Relaxed point defects in Ga7BN8 (Cm)

Each is one defect in a periodic cell, named by the atoms that it adds and removes. Nearby atoms may have rearranged, and its site needn't be the most stable one. Unless it was free, the lattice is the bulk crystal's, which may come from another functional.

One interstitial N atom (B4Ga28N33, charge -3), loosely relaxed in r2SCAN:
65
Lattice="-5.0463 6.2155 5.3811 5.0463 6.2155 -5.3811 -5.0806 6.2155 -5.3917" pbc="T T T"
Ga 0.052 10.855 -8.037
N -1.918 10.794 -7.919
N -1.919 14.066 -7.92
N 0.706 9.304 -7.161
B -2.495 9.444 -7.1
Ga -2.496 12.43 -7.074
B -2.501 15.416 -7.106
N -1.936 9.404 -5.501
Ga 0.015 9.345 -5.396
Ga -4.912 9.353 -5.377
Ga -4.913 15.504 -5.377
N -1.73 12.429 -5.331
N -4.401 7.742 -4.486
Ga -2.459 7.763 -4.549
N -4.401 17.115 -4.486
N 0.671 7.797 -4.443
Ga 2.604 7.818 -4.425
N -4.328 10.873 -4.449
Ga -2.44 10.927 -4.385
N 0.722 10.86 -4.44
Ga -2.44 13.93 -4.384
N -4.328 13.983 -4.449
N -6.35 12.427 -3.548
N -1.917 4.8 -2.672
N -1.916 7.626 -2.672
Ga -4.995 7.787 -2.655
Ga -5.108 10.935 -2.671
Ga -5.109 13.921 -2.671
Ga 0.048 4.693 -2.621
Ga 0.049 7.734 -2.621
Ga 0.149 10.856 -2.615
N -1.837 11.046 -2.5
N -1.837 13.81 -2.5
N -7.037 10.412 -2.4
N -7.037 14.447 -2.399
N -4.161 6.213 -1.866
B -2.508 6.213 -1.893
Ga -7.409 12.43 -1.897
N 0.909 3.176 -1.755
N -4.341 9.337 -1.777
N 0.911 9.251 -1.755
N -4.045 12.429 -1.76
Ga -2.45 3.122 -1.746
N 0.693 6.213 -1.706
Ga -2.451 9.304 -1.746
B -2.451 12.429 -1.714
N -2.029 6.213 -0.486
N -6.983 9.24 -0.117
N -6.8 12.429 -0.057
N -1.922 12.428 -0.14
N -1.76 3.14 0.037
Ga -4.827 6.213 -0.023
Ga -5.033 9.296 -0.013
N -1.761 9.285 0.038
Ga -4.867 12.429 -0.024
Ga -0.119 6.213 0.1
Ga -7.505 10.88 0.833
N -4.324 7.781 0.943
N -4.376 10.845 0.938
Ga -2.348 4.734 1.016
Ga -2.348 7.691 1.019
Ga -2.443 10.823 0.957
Ga -4.896 7.786 2.768
N -4.256 6.213 3.608
Ga -5.019 6.214 5.344

One interstitial N atom (B4Ga28N33, charge +2, atomic moments summing to 0.7 μB), loosely relaxed in r2SCAN:
65
Lattice="-5.0463 6.2155 5.3811 5.0463 6.2155 -5.3811 -5.0806 6.2155 -5.3917" pbc="T T T"
N -1.901 10.732 -7.958
Ga 0.077 10.913 -8.028
N -1.914 14.091 -7.908
B -2.476 9.402 -7.201
N 0.733 9.372 -7.153
Ga -2.479 12.384 -7.138
B -2.544 15.231 -6.982
N -1.952 9.317 -5.602
Ga -5.073 6.229 -5.395
Ga 0.163 6.236 -5.37
Ga -4.893 9.346 -5.404
Ga -0.015 9.32 -5.421
N -1.77 12.433 -5.385
Ga -4.909 15.544 -5.359
N -4.4 7.766 -4.469
Ga -2.468 7.761 -4.451
N 0.668 7.823 -4.452
N -4.356 10.936 -4.5
Ga -2.387 10.888 -4.517
N 0.642 10.868 -4.473
N -4.397 17.137 -4.469
Ga 2.591 7.832 -4.443
N -4.414 13.947 -4.441
Ga -2.487 13.885 -4.388
N -6.91 11.244 -2.952
Ga 0.076 4.679 -2.65
Ga -4.443 10.986 -2.659
N -1.89 4.856 -2.591
N -1.889 7.617 -2.598
Ga -4.979 7.788 -2.65
Ga 0.078 7.755 -2.649
Ga 0.12 10.878 -2.632
N -1.885 11.047 -2.564
Ga -4.973 14.054 -2.637
N -6.935 14.302 -2.609
N -1.857 13.82 -2.528
N -6.887 10.351 -2.171
Ga -2.427 3.121 -1.796
N 0.957 3.135 -1.795
N 0.722 6.221 -1.776
N -4.104 6.254 -1.805
B -2.469 6.268 -1.828
N -4.35 9.357 -1.773
Ga -2.41 9.303 -1.748
N 0.976 9.279 -1.748
N -4.047 12.547 -1.741
B -2.417 12.53 -1.705
Ga -7.565 12.828 -1.661
N -1.937 6.302 -0.284
N -1.924 12.47 -0.164
N -7.037 9.206 -0.089
N -1.746 3.135 0.006
Ga 0.004 6.242 -0.036
Ga -4.912 6.262 -0.029
Ga -5.078 9.331 -0.007
N -1.743 9.358 0.003
N -6.811 12.432 -0.017
Ga -2.553 4.725 0.556
N -4.37 7.813 0.918
Ga -2.455 7.848 0.889
Ga -7.526 10.896 0.902
N -4.386 10.86 0.909
Ga -2.451 10.873 0.917
Ga -4.957 7.8 2.727
N -4.297 6.233 3.607

One interstitial N atom (B4Ga28N33, charge -2, atomic moments summing to 0.8 μB), loosely relaxed in r2SCAN:
65
Lattice="-5.0463 6.2155 5.3811 5.0463 6.2155 -5.3811 -5.0806 6.2155 -5.3917" pbc="T T T"
Ga 0.057 10.862 -8.034
N -1.915 10.778 -7.93
N -1.916 14.079 -7.93
N 0.715 9.32 -7.148
B -2.489 9.434 -7.131
Ga -2.491 12.428 -7.093
B -2.49 15.423 -7.134
N -1.946 9.387 -5.525
Ga -4.907 9.345 -5.383
Ga 0.006 9.341 -5.392
Ga -4.907 15.513 -5.383
N -1.745 12.429 -5.341
N -4.399 7.742 -4.481
Ga -2.46 7.761 -4.528
N -4.399 17.115 -4.481
N 0.672 7.799 -4.443
Ga 2.605 7.812 -4.438
N -4.353 10.88 -4.442
Ga -2.451 10.924 -4.401
N 0.703 10.861 -4.438
Ga -2.45 13.933 -4.4
N -4.353 13.977 -4.441
N -6.398 12.429 -3.49
Ga -4.99 7.78 -2.653
Ga 0.059 4.689 -2.622
N -1.908 4.807 -2.649
N -1.908 7.62 -2.65
Ga 0.059 7.739 -2.623
Ga -5.052 10.912 -2.638
Ga 0.134 10.861 -2.613
Ga -5.053 13.947 -2.637
N -1.848 11.046 -2.513
N -1.848 13.811 -2.512
N -7 10.457 -2.419
N -7 14.4 -2.419
N -4.151 6.213 -1.851
B -2.5 6.213 -1.877
N 0.928 3.163 -1.765
N -4.331 9.322 -1.768
Ga -2.443 9.306 -1.751
N 0.929 9.263 -1.765
Ga -7.435 12.428 -1.841
N -4.053 12.429 -1.758
Ga -2.443 3.121 -1.75
N 0.699 6.214 -1.711
B -2.452 12.429 -1.722
N -2.019 6.213 -0.448
N -1.924 12.428 -0.153
N -6.992 9.255 -0.142
N -1.756 3.136 0.033
Ga -4.851 6.214 -0.024
Ga -5.041 9.301 -0.012
N -1.756 9.29 0.032
N -6.797 12.429 -0.031
Ga -4.867 12.429 -0.009
Ga -0.097 6.213 0.084
N -4.343 7.782 0.942
N -4.374 10.842 0.938
Ga -2.441 10.829 0.944
Ga -7.506 10.881 0.853
Ga -2.391 4.712 0.981
Ga -2.391 7.715 0.982
Ga -4.912 7.781 2.768
N -4.267 6.213 3.611
Ga -5.022 6.213 5.351

One interstitial Ga atom (B4Ga29N32, charge +3), loosely relaxed in r2SCAN:
65
Lattice="-5.0463 6.2155 5.3811 5.0463 6.2155 -5.3811 -5.0806 6.2155 -5.3917" pbc="T T T"
N -1.642 10.919 -8.111
Ga 0.266 11.16 -8.084
N -1.924 14.187 -7.965
N 0.666 9.312 -7.199
Ga -2.428 12.44 -7.161
B -2.826 8.969 -6.86
N -2.076 9.272 -5.546
Ga -4.842 15.582 -5.465
N -1.777 6.249 -5.392
Ga -0.091 9.291 -5.422
N -1.827 12.405 -5.354
Ga 0.118 6.198 -5.309
Ga -5.005 9.337 -5.279
Ga -5.098 12.479 -5.329
Ga -2.369 14.086 -4.689
N 0.642 7.799 -4.47
Ga 2.559 7.792 -4.46
N 0.583 10.817 -4.479
N -4.3 17.134 -4.512
N -4.442 7.727 -4.424
Ga -2.508 7.697 -4.382
N -4.442 10.938 -4.41
Ga -2.535 10.896 -4.43
N -4.48 14.032 -4.294
Ga -5.841 15.163 -3.045
N -1.905 14.301 -2.827
Ga 0.104 4.709 -2.558
N -1.87 5.009 -2.554
Ga -5.015 7.809 -2.608
Ga 0.116 7.757 -2.632
N -6.991 10.725 -2.606
Ga -5.039 10.83 -2.623
Ga 0.071 10.869 -2.643
N -1.851 7.621 -2.521
N -1.89 10.952 -2.461
Ga -3.73 13.766 -2.514
N -7.276 14.173 -2.474
N 0.958 9.325 -1.823
B -7.526 9.366 -1.835
N 0.824 3.084 -1.664
Ga -2.386 3.392 -1.747
N 0.76 6.241 -1.686
N -4.045 6.331 -1.715
B -2.416 6.301 -1.747
Ga -2.444 9.228 -1.68
N -4.324 9.324 -1.74
Ga -7.563 12.375 -1.745
N -3.993 12.166 -1.623
B -2.528 11.862 -1.461
N -6.993 9.41 -0.317
N -1.923 12.351 -0.201
N -1.948 6.224 -0.146
N -1.831 3.107 0.013
Ga -4.948 6.198 0.004
Ga -5.06 9.364 -0.012
N -1.722 9.275 0.142
Ga -2.519 4.634 0.922
Ga -2.628 7.734 0.877
N -4.499 7.801 0.918
Ga -7.443 10.932 0.893
N -4.379 10.84 1.01
Ga -2.456 10.861 0.97
Ga -5.056 7.791 2.737
N -4.385 6.234 3.582
Ga -5.034 6.216 5.353

One interstitial Ga atom (B4Ga29N32, charge +1), loosely relaxed in r2SCAN:
65
Lattice="-5.0463 6.2155 5.3811 5.0463 6.2155 -5.3811 -5.0806 6.2155 -5.3917" pbc="T T T"
Ga -0.669 9.725 -8.394
N -1.95 14.081 -7.971
N -2.143 10.761 -7.922
B -2.504 15.418 -7.212
Ga 2.615 9.02 -7.137
B -2.692 9.429 -7.086
N 0.721 9.458 -7.14
Ga -2.513 12.436 -7.12
N -2.028 9.356 -5.519
Ga -4.877 15.478 -5.457
Ga -5.037 6.175 -5.356
N -1.793 6.214 -5.383
Ga 0.141 6.225 -5.393
Ga -0.07 9.353 -5.41
N -1.812 12.402 -5.363
Ga -4.971 9.316 -5.336
Ga -2.502 7.743 -4.47
N 0.621 7.816 -4.465
Ga 2.566 7.791 -4.453
N 0.649 10.857 -4.454
N -4.417 7.721 -4.423
N -4.427 10.898 -4.438
Ga -2.497 10.903 -4.402
Ga -2.463 13.91 -4.419
N -4.389 13.959 -4.422
N -4.416 17.056 -4.323
N -1.89 4.341 -2.842
Ga -5.194 13.362 -2.767
Ga 0.008 4.614 -2.642
Ga 0.063 7.746 -2.642
Ga -5.047 7.837 -2.641
N -7.018 10.481 -2.567
Ga -5.077 10.875 -2.625
Ga 0.142 10.877 -2.616
Ga -3.677 4.929 -2.495
N -1.896 7.704 -2.476
N -1.824 11.035 -2.531
N -1.84 13.642 -2.541
N -7.053 14.492 -2.514
Ga -7.339 12.385 -1.886
N 0.646 6.182 -1.773
N -4.344 9.349 -1.757
N 0.933 9.267 -1.798
N 0.826 3.114 -1.711
Ga -2.463 9.449 -1.703
N -3.955 12.347 -1.693
B -2.394 12.367 -1.731
N -4.007 6.516 -1.617
B -2.544 6.826 -1.438
N -7.021 9.186 -0.286
N -1.949 6.346 -0.154
N -1.886 12.426 -0.141
N -1.81 3.109 -0.003
Ga -0.008 6.207 -0.003
Ga -5.079 9.296 -0.023
Ga -4.959 6.226 0.076
N -1.742 9.374 0.097
Ga -7.424 10.766 0.672
Ga -2.476 4.632 0.946
N -4.46 10.841 0.919
Ga -2.57 10.929 0.91
N -4.425 7.808 0.985
Ga -2.517 7.864 1.038
Ga -4.935 7.719 2.82
N -4.204 6.184 3.665

One interstitial Ga atom (B4Ga29N32, charge +2, atomic moments summing to 0.6 μB), loosely relaxed in r2SCAN:
65
Lattice="-5.0463 6.2155 5.3811 5.0463 6.2155 -5.3811 -5.0806 6.2155 -5.3917" pbc="T T T"
Ga -0.018 12.408 -10.74
Ga -0.692 9.833 -8.522
N -1.943 14.098 -7.974
N -2.174 10.724 -7.925
N 0.678 9.354 -7.194
B -2.493 15.443 -7.211
Ga 2.643 9.023 -7.129
B -2.664 9.38 -7.054
Ga -2.513 12.432 -7.13
N -2.025 9.34 -5.522
Ga -4.848 15.477 -5.489
N -1.814 6.217 -5.377
Ga 0.109 6.215 -5.366
Ga -0.076 9.344 -5.407
Ga -5.081 12.424 -5.378
N -1.809 12.395 -5.375
Ga -4.969 9.314 -5.332
N 0.615 7.808 -4.469
N 0.652 10.849 -4.474
N -4.425 7.721 -4.415
Ga -2.511 7.742 -4.448
Ga 2.556 7.791 -4.448
N -4.433 10.901 -4.43
Ga -2.505 10.898 -4.414
Ga -2.457 13.908 -4.445
N -4.389 13.964 -4.427
N -4.42 17.072 -4.337
N -1.884 4.322 -2.838
Ga 0.025 4.592 -2.617
Ga 0.071 7.741 -2.642
Ga -5.042 7.831 -2.632
N -6.987 10.569 -2.569
Ga -5.041 10.887 -2.617
Ga 0.117 10.87 -2.638
N -1.871 13.636 -2.554
Ga -4.986 13.692 -2.617
Ga -3.668 4.899 -2.505
N -1.891 7.695 -2.472
N -1.848 11.024 -2.533
N -6.968 14.385 -2.517
N 0.649 6.178 -1.764
N 0.951 9.282 -1.824
Ga -7.417 12.41 -1.846
N 0.849 3.074 -1.707
N -4.338 9.347 -1.747
Ga -2.456 9.432 -1.693
N -4.019 12.346 -1.702
B -2.415 12.356 -1.749
N -4.007 6.483 -1.619
B -2.539 6.807 -1.437
N -7.022 9.197 -0.296
N -1.919 12.428 -0.157
N -1.94 6.332 -0.143
N -1.813 3.107 0.004
Ga -5.08 9.285 -0.017
Ga -4.96 6.224 0.073
N -1.724 9.378 0.133
Ga -7.413 10.765 0.68
Ga -2.47 4.641 0.937
N -4.486 10.834 0.927
Ga -2.614 10.943 0.892
N -4.417 7.802 0.992
Ga -2.504 7.836 1.038
Ga -4.962 7.713 2.817
N -4.255 6.171 3.663

One interstitial B atom (B5Ga28N32, charge +3), loosely relaxed in r2SCAN:
65
Lattice="-5.0463 6.2155 5.3811 5.0463 6.2155 -5.3811 -5.0806 6.2155 -5.3917" pbc="T T T"
Ga 0.033 10.838 -8.02
N -1.954 10.71 -7.903
N -1.953 14.146 -7.901
N 0.701 9.317 -7.148
Ga -2.491 12.427 -7.101
B -2.648 9.714 -6.94
B -2.649 15.138 -6.938
N -1.984 9.36 -5.6
Ga 5.018 6.213 -5.362
Ga -0.038 9.305 -5.42
Ga -4.948 12.429 -5.363
N -1.696 12.428 -5.39
N -1.757 6.212 -5.293
Ga -4.914 9.344 -5.346
Ga -4.916 15.512 -5.346
N -4.43 7.745 -4.45
Ga -2.518 7.773 -4.507
Ga 2.559 7.78 -4.451
N 0.654 10.819 -4.452
N -4.275 10.89 -4.462
N -4.275 13.967 -4.461
N -4.43 17.112 -4.451
N 0.635 7.804 -4.45
Ga -2.376 10.945 -4.407
Ga -2.377 13.909 -4.405
B -6.664 12.432 -3.561
N -6.727 11.177 -2.826
N -6.733 13.689 -2.825
Ga 0.035 4.695 -2.653
Ga 0.035 7.728 -2.651
N -1.942 4.86 -2.596
N -1.942 7.564 -2.596
Ga -5.013 7.803 -2.638
Ga -4.815 10.913 -2.646
Ga 0.133 10.864 -2.606
Ga -4.819 13.948 -2.647
N -1.823 11.027 -2.527
N -1.828 13.821 -2.519
B -2.618 6.212 -2.233
N -4.099 6.213 -1.861
Ga -2.455 3.102 -1.765
N 0.697 6.211 -1.757
N -4.346 9.326 -1.767
Ga -2.454 9.324 -1.768
N 0.96 3.178 -1.746
N 0.961 9.245 -1.745
N -4.008 12.431 -1.749
B -2.423 12.439 -1.703
Ga -7.553 12.429 -1.58
N -7.032 9.279 -0.217
N -1.947 12.431 -0.136
N -1.742 3.053 -0.01
Ga -4.818 6.212 -0.015
Ga -5.086 9.337 -0.039
N -1.744 9.375 -0.013
Ga -4.877 12.429 -0.009
N -1.769 6.216 0.383
Ga -2.516 4.469 0.876
N -4.396 7.822 0.929
Ga -2.52 7.961 0.874
N -4.411 10.837 0.929
Ga -7.564 10.866 0.874
Ga -2.486 10.864 0.926
Ga -4.915 7.775 2.776
N -4.314 6.212 3.658

N in place of one Ga atom (B4Ga27N33, charge +2), loosely relaxed in r2SCAN:
64
Lattice="-5.0463 6.2155 5.3811 5.0463 6.2155 -5.3811 -5.0806 6.2155 -5.3917" pbc="T T T"
Ga -0.072 12.436 -10.695
N -1.307 13.894 -8.221
N -1.911 10.656 -7.988
Ga 0.068 10.83 -7.97
B -2.487 9.315 -7.172
N 0.69 9.241 -7.121
Ga 2.574 9.236 -7.103
Ga -2.391 12.308 -7.125
N -1.981 9.354 -5.616
Ga -0.011 9.309 -5.36
Ga -4.919 9.41 -5.424
N -1.775 12.476 -5.378
Ga 0.122 6.222 -5.35
N -1.825 6.277 -5.301
Ga -4.997 15.557 -5.343
Ga 2.664 7.701 -4.582
Ga -2.464 10.924 -4.463
N -4.451 13.964 -4.461
Ga -2.53 13.973 -4.458
N 0.785 7.782 -4.449
Ga -2.398 7.857 -4.398
N 0.612 10.829 -4.354
N -4.404 10.933 -4.45
N -4.424 17.139 -4.41
N -4.468 7.847 -4.18
N -5.142 8.092 -2.983
Ga 0.11 4.679 -2.662
N -1.658 7.935 -2.718
Ga -5.029 10.881 -2.658
Ga 0.2 7.884 -2.641
Ga -0.003 10.937 -2.565
N -1.925 13.791 -2.571
Ga -5.015 13.945 -2.631
N -6.983 14.16 -2.583
N -1.849 4.747 -2.459
N -1.977 11.08 -2.549
N -6.993 10.748 -2.441
N -4.531 8.994 -2.065
N 0.945 3.11 -1.778
N 0.809 6.267 -1.817
Ga -2.475 9.302 -1.835
N -4.159 12.362 -1.765
B -2.499 12.382 -1.787
N 0.988 9.457 -1.679
Ga -7.557 12.542 -1.687
N -3.989 5.915 -1.614
B -2.592 5.738 -1.472
B -7.697 9.783 -1.472
N -1.952 12.357 -0.233
N -1.924 6.1 -0.101
Ga 0.011 6.232 -0.058
Ga -5.138 9.234 -0.102
N -7.064 9.417 -0.145
Ga -4.893 6.189 0.009
N -1.85 9.287 -0.036
N -1.741 3.093 0.062
N -4.438 10.779 0.846
N -4.417 7.794 0.911
Ga -2.485 7.754 0.901
Ga -2.501 10.802 0.899
Ga -2.514 4.563 1.037
Ga -7.543 10.998 1.056
Ga -5.002 7.785 2.74
N -4.364 6.281 3.709

N in place of one Ga atom (B4Ga27N33, charge -2), loosely relaxed in r2SCAN:
64
Lattice="-5.0463 6.2155 5.3811 5.0463 6.2155 -5.3811 -5.0806 6.2155 -5.3917" pbc="T T T"
N -1.901 13.636 -8.258
N -1.882 10.634 -7.988
Ga 0.092 10.875 -8
N -2.006 14.847 -8.032
B -2.454 9.323 -7.181
N 0.721 9.276 -7.161
Ga -2.437 12.222 -7.082
N -1.934 9.36 -5.641
Ga -5.024 6.242 -5.366
Ga -0.003 9.303 -5.395
Ga -5.055 12.404 -5.402
N -1.749 12.444 -5.357
Ga -4.921 15.539 -5.361
N -1.751 6.259 -5.296
Ga -4.865 9.264 -5.337
Ga 2.658 7.654 -4.738
N -4.36 7.718 -4.496
N 0.776 7.777 -4.509
N -4.385 10.897 -4.452
Ga -2.45 10.881 -4.453
N -4.392 13.941 -4.463
Ga -2.459 13.976 -4.463
Ga -2.501 7.807 -4.407
N 0.673 10.799 -4.39
N -4.387 17.112 -4.432
N -1.64 8.029 -2.772
Ga 0.2 7.874 -2.678
Ga 0.126 4.681 -2.606
Ga -4.958 10.827 -2.603
Ga 0.046 10.896 -2.602
N -1.904 11.087 -2.589
N -1.867 13.812 -2.587
Ga -4.97 13.955 -2.638
N -6.94 14.176 -2.57
N -1.838 4.777 -2.464
N -6.936 10.925 -2.418
Ga -2.441 3.043 -1.758
N 0.974 3.131 -1.788
N 0.762 6.264 -1.762
Ga -2.519 9.321 -1.791
N -4.094 12.43 -1.797
B -2.455 12.366 -1.82
N -4.369 9.321 -1.749
N 1.01 9.425 -1.699
Ga -7.522 12.562 -1.669
N -3.969 5.912 -1.595
B -7.524 9.611 -1.58
B -2.572 5.732 -1.451
N -1.899 12.307 -0.311
N -1.909 6.087 -0.079
Ga -5.032 9.306 -0.053
N -6.999 9.415 -0.068
N -1.727 3.077 -0.005
Ga -4.862 6.2 0.022
N -1.753 9.268 0
Ga -4.884 12.414 -0.003
N -4.371 7.787 0.947
Ga -2.449 7.753 0.916
Ga -2.449 10.796 0.885
N -4.372 10.847 0.958
Ga -7.505 10.981 1.022
Ga -2.437 4.491 1.1
Ga -4.942 7.784 2.768
N -4.32 6.225 3.617

N in place of one Ga atom (B4Ga27N33, charge -4), loosely relaxed in r2SCAN:
64
Lattice="-5.0463 6.2155 5.3811 5.0463 6.2155 -5.3811 -5.0806 6.2155 -5.3917" pbc="T T T"
N -1.919 10.782 -8.152
Ga 0.051 10.826 -7.987
N -1.923 14.142 -7.834
B -2.496 9.409 -7.319
N 0.7 9.274 -7.092
Ga -2.459 12.369 -7.097
N -1.868 9.804 -6.057
Ga 0.121 6.22 -5.363
Ga -4.938 15.506 -5.388
Ga -5.082 18.592 -5.384
Ga -4.755 9.24 -5.33
Ga -0.144 9.239 -5.269
N -1.794 12.449 -5.304
N -2.025 9.059 -4.65
N -4.783 7.653 -4.406
N 0.774 7.736 -4.408
Ga 2.744 7.782 -4.413
N 0.653 10.807 -4.405
N -4.402 10.894 -4.42
N -4.417 13.93 -4.446
Ga -2.485 13.974 -4.433
N -4.391 17.066 -4.439
Ga -2.463 10.888 -4.344
Ga 0.066 4.629 -2.619
Ga -4.958 7.716 -2.601
Ga 0.016 7.689 -2.644
Ga -5.009 10.843 -2.608
Ga 0.062 10.846 -2.597
Ga -4.998 13.968 -2.614
N -6.964 14.14 -2.642
N -1.895 4.798 -2.527
N -6.978 10.658 -2.539
N -1.895 11.094 -2.456
N -1.898 13.814 -2.544
N -1.84 7.473 -2.299
Ga -2.43 9.221 -1.87
N 0.945 3.077 -1.815
N -4.333 9.295 -1.751
N 0.929 9.281 -1.763
N -4.124 12.409 -1.782
Ga -2.46 3.092 -1.714
N -4.119 6.16 -1.729
B -2.44 6.21 -1.707
N 0.733 6.152 -1.722
B -7.551 9.282 -1.73
B -2.471 12.403 -1.731
Ga -7.503 12.459 -1.705
N -1.97 12.412 -0.222
N -1.96 6.134 -0.074
N -7.035 9.321 -0.145
N -1.713 3.118 0.009
Ga -4.922 6.15 0.031
Ga -0.019 6.167 0.015
Ga -5.092 9.3 -0.012
N -1.78 9.305 -0.025
N -6.769 12.387 -0.039
Ga -2.485 10.855 0.806
N -4.397 7.766 0.927
Ga -2.456 7.769 0.887
N -4.403 10.811 0.932
Ga -7.504 11.015 0.939
Ga -2.467 4.561 0.974
Ga -4.974 7.742 2.761
N -4.319 6.193 3.63

N in place of one Ga atom (B4Ga27N33, charge -6), loosely relaxed in r2SCAN:
64
Lattice="-5.0463 6.2155 5.3811 5.0463 6.2155 -5.3811 -5.0806 6.2155 -5.3917" pbc="T T T"
N -2.239 14.295 -8.081
Ga 0 10.961 -8.031
N -1.987 10.623 -7.927
B -2.53 9.353 -7.152
N 0.696 9.365 -7.174
Ga -2.164 12.619 -7.138
N -1.97 9.363 -5.545
Ga -4.941 9.318 -5.386
Ga -0.03 9.364 -5.431
Ga -4.949 12.474 -5.402
Ga -4.918 15.576 -5.376
N -1.807 6.16 -5.336
Ga -5.061 6.254 -5.324
N -1.85 12.55 -5.222
N -4.348 7.782 -4.61
N 0.622 7.804 -4.539
Ga 2.604 7.855 -4.523
N -4.403 10.911 -4.459
Ga -2.514 7.724 -4.414
N 0.617 10.877 -4.448
Ga -2.482 10.961 -4.433
N -4.389 14.008 -4.426
N -4.368 17.128 -4.444
Ga -2.429 14.204 -4.31
Ga 0.213 7.787 -2.654
N -7.002 10.777 -2.679
Ga 0.161 4.72 -2.611
Ga -5.022 10.789 -2.646
Ga 0.021 10.913 -2.64
Ga -4.977 14.002 -2.611
N -1.724 5.046 -2.47
N -1.796 7.661 -2.547
N -1.921 11.019 -2.52
N -6.968 14.139 -2.516
N -1.902 13.634 -2.391
N -5.136 6.569 -2.137
Ga -2.418 3.182 -2.008
B -7.576 9.33 -1.918
N 0.939 3.123 -1.793
N 0.842 9.409 -1.78
N -4.151 12.42 -1.789
B -2.309 6.297 -1.722
N 0.882 6.253 -1.743
Ga -2.502 9.294 -1.749
N -4.316 9.382 -1.74
Ga -7.541 12.407 -1.728
B -2.471 12.375 -1.715
N -3.767 5.995 -1.499
N -7.04 9.356 -0.445
N -1.798 3.165 -0.122
Ga -4.95 6.295 -0.055
N -1.79 6.292 -0.107
Ga -5.123 9.288 -0.108
N -1.961 12.386 -0.114
N -1.765 9.321 0.036
Ga -4.936 12.4 -0.015
Ga -2.476 4.691 0.817
N -4.402 10.838 0.924
N -4.379 7.82 0.958
Ga -2.444 7.803 0.968
Ga -7.449 10.729 1.025
Ga -2.485 10.824 0.974
Ga -5.029 7.777 2.778
N -4.346 6.21 3.624

N in place of one Ga atom (B4Ga27N33, charge +3, atomic moments summing to 0.7 μB), loosely relaxed in r2SCAN:
64
Lattice="-5.0463 6.2155 5.3811 5.0463 6.2155 -5.3811 -5.0806 6.2155 -5.3917" pbc="T T T"
N -1.326 13.864 -8.225
N -1.909 10.651 -7.962
Ga 0.055 10.827 -8.006
B -2.488 9.296 -7.142
N 0.716 9.297 -7.105
Ga -2.362 12.34 -7.13
N -1.98 9.319 -5.537
Ga 0.112 6.219 -5.358
Ga -0.012 9.317 -5.357
Ga -4.926 9.415 -5.421
Ga -5.049 12.453 -5.417
N -1.763 12.467 -5.37
Ga 4.988 6.221 -5.321
N -1.83 6.264 -5.313
Ga -4.992 15.562 -5.346
Ga 2.619 7.724 -4.575
Ga -2.47 10.922 -4.46
Ga -2.522 13.97 -4.452
Ga -2.427 7.783 -4.357
N 0.714 7.786 -4.408
N -4.406 10.927 -4.437
N 0.641 10.854 -4.401
N -4.437 13.981 -4.449
N -4.421 17.15 -4.422
N -4.489 7.839 -4.161
N -5.152 8.08 -2.981
Ga 0.135 4.656 -2.663
Ga -5.049 10.901 -2.659
Ga 0.145 7.793 -2.592
Ga 0.011 10.939 -2.592
N -1.967 11 -2.556
N -1.926 13.785 -2.564
Ga -4.995 13.975 -2.62
N -6.964 14.166 -2.555
N -1.823 4.794 -2.508
N -1.841 7.551 -2.507
N -7.009 10.744 -2.468
N -4.553 8.959 -2.071
N 0.957 3.093 -1.76
N 0.831 6.232 -1.789
Ga -2.497 9.23 -1.81
N -4.154 12.375 -1.768
B -2.507 12.381 -1.774
Ga -2.438 3.078 -1.739
N -3.954 5.996 -1.66
B -2.377 6.131 -1.694
N 0.942 9.422 -1.716
Ga -7.557 12.533 -1.699
B -7.722 9.755 -1.513
N -7.079 9.398 -0.174
N -1.974 12.376 -0.224
N -1.903 6.175 -0.13
Ga -5.154 9.245 -0.087
Ga -4.89 6.221 0.031
N -1.841 9.298 -0.033
N -1.746 3.097 0.056
N -4.43 10.784 0.841
N -4.401 7.813 0.914
Ga -2.459 7.78 0.938
Ga -2.498 10.811 0.901
Ga -2.481 4.615 0.973
Ga -7.53 10.967 1.02
Ga -5.004 7.782 2.743
N -4.366 6.273 3.698

N in place of one Ga atom (B4Ga27N33, charge +1, atomic moments summing to 0.8 μB), loosely relaxed in r2SCAN:
64
Lattice="-5.0463 6.2155 5.3811 5.0463 6.2155 -5.3811 -5.0806 6.2155 -5.3917" pbc="T T T"
Ga -0.068 12.451 -10.679
N -1.385 13.852 -8.229
N -1.917 10.649 -7.977
Ga 0.058 10.828 -7.971
B -2.489 9.333 -7.175
Ga -2.325 12.391 -7.176
N 0.687 9.24 -7.125
Ga 2.572 9.239 -7.102
N -1.983 9.347 -5.617
Ga 0.128 6.223 -5.353
Ga -0.018 9.304 -5.362
Ga -4.922 9.379 -5.398
N -1.777 12.468 -5.378
N -1.819 6.275 -5.303
Ga -4.997 15.557 -5.345
Ga 2.674 7.726 -4.543
N 0.78 7.784 -4.456
N -4.409 10.934 -4.458
Ga -2.471 10.923 -4.474
N -4.448 13.964 -4.464
Ga -2.524 13.97 -4.466
Ga -2.434 7.843 -4.396
N 0.61 10.827 -4.352
N -4.422 17.133 -4.409
N -4.472 7.837 -4.21
N -5.116 7.998 -2.931
Ga 0.129 4.687 -2.652
N -1.655 7.965 -2.733
Ga -5.027 10.857 -2.658
Ga 0.198 7.882 -2.647
Ga -0.012 10.937 -2.561
N -1.924 13.797 -2.576
Ga -5.015 13.939 -2.633
N -6.984 14.153 -2.587
N -1.841 4.751 -2.461
N -1.982 11.084 -2.547
N -7.002 10.758 -2.444
N -4.535 9.039 -2.041
N 0.942 3.115 -1.773
N 0.836 6.277 -1.821
Ga -2.508 9.303 -1.835
N -4.161 12.366 -1.771
B -2.501 12.385 -1.781
N 0.985 9.458 -1.68
Ga -7.561 12.538 -1.688
N -3.982 5.89 -1.596
B -2.587 5.723 -1.464
B -7.694 9.778 -1.484
N -1.955 12.371 -0.23
N -1.915 6.104 -0.105
Ga 0.027 6.227 -0.069
Ga -5.124 9.233 -0.116
N -7.059 9.417 -0.15
N -1.752 3.108 0.049
Ga -4.9 6.188 0.018
N -1.848 9.293 -0.038
N -4.436 10.778 0.85
N -4.413 7.792 0.917
Ga -2.481 7.757 0.898
Ga -2.495 10.813 0.905
Ga -2.512 4.566 1.034
Ga -7.538 10.996 1.052
Ga -4.998 7.79 2.746
N -4.369 6.281 3.713
